Relaxed surfaces of Ca5Zr3F22 (P21212)

Miller indices refer to the conventional cell with roughly a = 7.4 Å, b = 10.0 Å, c = 9.9 Å. A slab's termination, or an adsorbate's site, needn't be the most stable one. Unless it was free, the lattice is the bulk crystal's, which may come from another functional.

A (001) slab (20 Ca, 88 F and 12 Zr atoms), relaxed in r2SCAN:
120
Lattice="7.3871 0 0 0 9.9925 0 0 0 34.4427" pbc="T T F"
F 5.485 3.623 7.887
F 1.902 6.369 7.887
Ca 0 4.996 8.22
F 1.858 3.786 8.321
F 5.529 6.207 8.321
Ca 3.694 4.996 8.35
F 3.788 1.788 8.499
F 7.311 2.061 8.453
F 0.076 7.932 8.453
F 3.599 8.204 8.499
F 5.684 0.127 9.088
F 1.703 9.866 9.088
Zr 5.55 2.088 9.443
Zr 1.838 7.905 9.443
Ca 1.847 1.992 9.751
Ca 5.541 8 9.751
F 4.176 3.663 10.162
F 6.718 3.92 10.163
F 0.669 6.073 10.163
F 3.211 6.329 10.162
F 4.251 1.255 11.01
F 6.92 1.531 10.954
F 0.467 8.462 10.954
F 3.137 8.737 11.01
F 1.629 3.877 11.213
F 5.758 6.116 11.213
F 2.004 1.021 11.944
Zr 0 4.996 11.904
F 5.383 8.971 11.944
Ca 3.694 4.996 11.975
Ca 0 0 12.626
Zr 3.694 0 12.632
F 5.722 3.948 12.606
F 1.665 6.045 12.606
F 5.324 1.114 13.309
F 2.063 8.878 13.309
F 0.609 3.824 13.549
F 6.779 6.168 13.549
F 3.217 3.45 13.558
F 4.17 6.543 13.558
F 0.416 1.492 14.349
F 6.971 8.501 14.349
F 3.025 1.085 14.38
F 4.362 8.907 14.38
Ca 5.642 2.87 14.777
Ca 1.745 7.122 14.777
Zr 1.862 2.863 15.022
Zr 5.525 7.129 15.022
F 2.102 4.899 15.521
F 5.285 5.093 15.521
F 3.665 3.014 16.024
F 0.125 3.449 16.031
F 7.262 6.543 16.031
F 3.722 6.979 16.024
F 5.629 1.127 16.192
F 1.759 8.866 16.192
Ca 3.694 0 16.626
F 1.776 1.477 16.563
F 5.611 8.515 16.563
Ca 0 0 17.055
Ca 3.694 4.996 17.388
Ca 0 4.996 17.817
F 5.47 3.519 17.88
F 1.917 6.473 17.88
F 1.935 3.87 18.251
F 5.452 6.123 18.251
F 3.819 1.547 18.412
F 7.359 1.983 18.419
F 0.028 8.01 18.419
F 3.569 8.445 18.412
F 5.796 0.097 18.922
F 1.591 9.896 18.922
Zr 5.556 2.133 19.421
Zr 1.831 7.86 19.421
Ca 1.949 2.126 19.666
Ca 5.439 7.867 19.666
F 4.11 3.505 20.094
F 6.719 3.911 20.062
F 0.669 6.082 20.062
F 3.278 6.488 20.094
F 4.302 1.172 20.894
F 6.91 1.547 20.884
F 0.477 8.446 20.884
F 3.085 8.82 20.894
F 1.63 3.882 21.134
F 5.757 6.11 21.134
F 2.029 1.048 21.837
Zr 0 4.996 21.811
Ca 3.694 4.996 21.817
F 5.358 8.944 21.837
Ca 0 0 22.467
Zr 3.694 0 22.539
F 5.698 3.975 22.499
F 1.689 6.017 22.499
F 5.323 1.12 23.229
F 2.064 8.873 23.229
F 0.557 3.741 23.433
F 6.83 6.251 23.433
F 3.226 3.466 23.488
F 4.161 6.527 23.488
F 3.025 1.077 24.28
F 0.482 1.333 24.281
F 6.905 8.66 24.281
F 4.362 8.916 24.28
Ca 5.54 3.004 24.692
Ca 1.847 6.989 24.692
Zr 1.856 2.909 25
Zr 5.531 7.084 25
F 1.991 4.87 25.355
F 5.396 5.123 25.355
F 0.095 3.208 25.944
F 7.292 6.784 25.944
F 3.617 2.936 25.989
F 3.77 7.057 25.989
Ca 0 0 26.092
F 5.552 1.21 26.122
F 1.836 8.782 26.122
Ca 3.694 0 26.222
F 1.791 1.373 26.556
F 5.596 8.619 26.556

A (011) slab (20 Ca, 88 F and 12 Zr atoms), relaxed in r2SCAN:
120
Lattice="7.3871 0 0 0 14.0612 0 0 0 29.5647" pbc="T T F"
F 5.431 10.001 7.532
F 5.856 0.067 7.959
F 5.681 7.202 8.14
F 4.394 4.386 8.428
F 7.071 3.973 8.64
F 1.543 0.948 8.748
F 0.123 9.282 8.913
F 6.648 11.896 8.892
F 1.828 5.696 9.241
Ca 3.933 6.576 9.236
F 3.672 8.989 9.205
F 4.046 11.589 9.161
F 1.61 12.58 9.205
F 4.117 2.007 9.35
Ca 3.697 13.845 9.256
Zr 7.29 13.82 9.297
Zr 5.547 10.075 9.423
Ca 7.347 6.958 9.473
F 6.76 1.746 9.694
Ca 1.718 3.417 9.776
Zr 5.516 3.501 9.902
Ca 1.925 10.332 9.911
F 5.685 5.555 10.271
F 5.642 13.654 10.548
F 5.742 8.313 10.597
F 3.675 4.127 10.799
F 1.597 8.197 10.816
F 6.984 10.634 10.988
F 7.301 3.796 11.123
F 0.633 14.043 11.221
F 4.29 10.441 11.294
F 3.577 6.835 11.515
F 3.169 13.905 11.454
F 2.074 2.239 11.809
F 5.267 2.469 11.767
F 0.036 6.557 11.817
F 2.032 11.183 12.037
F 1.918 5.093 12.446
Zr 1.837 7.161 12.638
Ca 5.608 0.369 12.821
Ca 5.449 7.338 12.779
F 5.354 12.113 12.933
Zr 1.859 0.486 12.951
F 5.44 5.111 13.049
F 3.08 8.875 12.951
Ca 3.696 3.69 13.119
F 0.119 1.598 13.225
F 0.478 8.605 13.247
Ca 7.383 10.855 13.239
Zr 3.721 10.871 13.265
Ca 7.363 3.972 13.41
F 3.644 1.33 13.536
F 0.427 13.107 13.488
F 5.367 9.613 13.553
F 3.072 12.875 13.743
F 3.276 6.657 14.068
F 0.683 6.301 14.305
F 5.476 2.936 14.542
F 1.912 3.464 14.517
F 2.077 10.553 14.505
F 5.606 0.086 15.048
F 1.782 0.614 15.023
F 5.771 7.059 15.06
F 4.377 11.31 15.26
F 6.97 10.955 15.497
F 6.766 4.737 15.821
F 7.338 2.22 16.029
F 1.674 7.999 16.012
F 4.121 4.505 16.077
Ca 3.67 13.64 16.155
F 3.813 1.952 16.34
Zr 0.027 6.741 16.3
Ca 3.689 6.757 16.326
F 4.171 9.007 16.318
Ca 0.002 13.921 16.446
F 1.747 12.501 16.515
Zr 5.552 3.064 16.614
F 1.661 5.499 16.632
F 6.774 8.737 16.614
Ca 1.914 3.181 16.744
Ca 1.756 10.273 16.785
Zr 5.531 10.451 16.927
F 5.612 12.519 17.118
F 5.726 6.429 17.528
F 3.73 11.055 17.748
F 1.574 1.081 17.797
F 5.767 1.312 17.756
F 7.27 10.777 18.05
F 6.862 3.707 18.111
F 4.327 3.568 18.344
F 0.596 7.171 18.271
F 3.607 13.816 18.441
F 3.29 6.977 18.576
F 5.291 9.415 18.749
F 7.368 13.484 18.766
F 1.948 3.957 19.017
F 2.049 9.298 18.968
F 1.992 12.056 19.294
Zr 1.822 0.05 19.663
Ca 5.618 7.28 19.654
Ca 5.412 0.134 19.789
F 3.067 1.805 19.871
Zr 1.853 7.537 20.142
Ca 3.653 10.654 20.091
F 0.424 1.544 20.215
Ca 0.003 3.767 20.309
Zr 3.596 3.791 20.268
Ca 0.24 11.035 20.329
F 5.522 11.916 20.324
F 5.304 5.032 20.36
F 0.352 6.022 20.404
F 7.366 8.623 20.36
F 2.954 5.715 20.673
F 3.817 8.33 20.652
F 5.237 2.603 20.816
F 3.378 13.638 20.925
F 0.7 13.225 21.137
F 1.987 10.41 21.424
F 2.162 3.483 21.606
F 1.738 7.611 22.033

A (010) slab (20 Ca, 88 F and 12 Zr atoms), relaxed in r2SCAN:
120
Lattice="7.3871 0 0 0 9.8927 0 0 0 37.034" pbc="T T F"
F 5.958 1.096 7.205
F 3.93 2.565 7.755
Zr 5.453 1.791 8.899
Ca 2.028 2.552 9.048
F 0.278 1.122 9.102
F 6.67 3.443 9.086
F 3.529 0.955 9.589
F 5.621 9.623 9.646
F 1.84 4.678 9.882
F 4.073 3.579 9.966
F 5.387 5.906 10.001
F 3.138 7.082 9.959
Zr 3.642 5.36 10.925
F 5.852 1.831 11.018
Ca 7.238 5.118 11.017
Ca 3.793 9.104 11.035
Ca 7.371 0.067 11.095
F 1.527 1.847 11.191
F 1.738 8.845 11.91
F 1.961 6.023 12.031
F 5.255 4.591 12.119
F 4.313 7.013 12.19
F 2.942 3.779 12.286
F 5.662 9.131 12.383
F 3.54 1.222 12.547
F 6.922 6.884 12.497
F 0.355 3.669 12.662
F 0.038 1.207 13.091
Zr 1.841 2.261 13.208
Ca 5.41 2.493 13.172
Ca 1.779 7.419 13.82
Zr 5.545 7.631 13.886
F 3.755 8.692 13.979
F 7.301 8.671 14.369
F 1.955 0.644 14.525
F 3.331 2.852 14.575
F 4.191 6.226 14.56
F 5.469 1.016 14.877
F 6.806 6.225 14.889
F 0.716 2.816 15.001
F 5.788 3.904 14.958
F 1.687 5.247 14.959
F 5.342 8.238 15.892
Ca 3.715 0.18 16
Ca 0.02 0.553 15.973
Zr 0.035 4.56 16.055
Ca 3.724 4.566 16.059
F 2.112 8.196 16.075
F 1.94 1.024 17.137
F 6.767 2.827 17.143
F 5.76 5.265 17.113
F 1.677 3.916 17.161
F 0.646 6.225 17.196
F 5.511 0.658 17.502
F 4.146 2.846 17.521
F 3.256 6.247 17.534
F 0.15 8.707 17.55
F 3.69 8.716 17.953
Ca 5.657 7.474 18.13
Zr 1.897 7.708 18.124
Zr 5.591 2.185 18.91
Ca 1.964 2.419 18.904
F 7.384 1.177 19.081
F 3.844 1.185 19.484
F 6.95 3.646 19.5
F 0.453 7.046 19.513
F 1.818 9.235 19.532
F 4.34 3.668 19.838
F 2.066 4.628 19.921
F 5.37 5.976 19.873
F 3.074 7.066 19.891
F 5.633 8.868 19.897
F 5.805 1.697 20.959
Ca 0.031 5.327 20.975
Zr 3.728 5.332 20.979
Ca 0.021 9.712 21.034
F 1.648 1.655 21.142
Ca 3.714 9.339 21.061
F 4.409 7.076 22.033
F 3.112 3.668 22.145
F 5.38 4.645 22.075
F 2.095 5.989 22.076
F 1.776 8.877 22.157
F 0.498 3.666 22.474
F 7.024 7.041 22.459
F 5.649 9.248 22.509
F 3.607 1.222 22.664
F 0.061 1.201 23.055
Zr 1.852 2.262 23.148
Ca 5.473 2.474 23.214
Zr 5.535 7.632 23.826
Ca 1.716 7.4 23.862
F 3.731 8.686 23.943
F 4.049 6.224 24.372
F 3.228 3.009 24.537
F 7.234 8.67 24.487
F 1.968 0.762 24.651
F 6.635 6.113 24.748
F 0.619 2.88 24.844
F 1.562 5.302 24.915
F 5.655 3.87 25.003
F 5.432 1.047 25.124
F 5.22 8.045 25.843
Ca 3.677 9.825 25.939
Ca 0.1 0.789 25.999
Ca 3.545 4.775 26.017
F 2.158 8.062 26.016
Zr 7.335 4.533 26.109
F 1.693 3.987 27.033
F 6.831 2.811 27.075
F 0.38 6.314 27.068
F 5.534 5.214 27.152
F 1.928 0.27 27.388
F 7.222 8.938 27.445
F 2.977 6.45 27.948
F 3.972 8.77 27.932
Ca 5.722 7.341 27.986
Zr 1.759 8.102 28.135
F 0.236 7.327 29.279
F 2.265 8.797 29.829
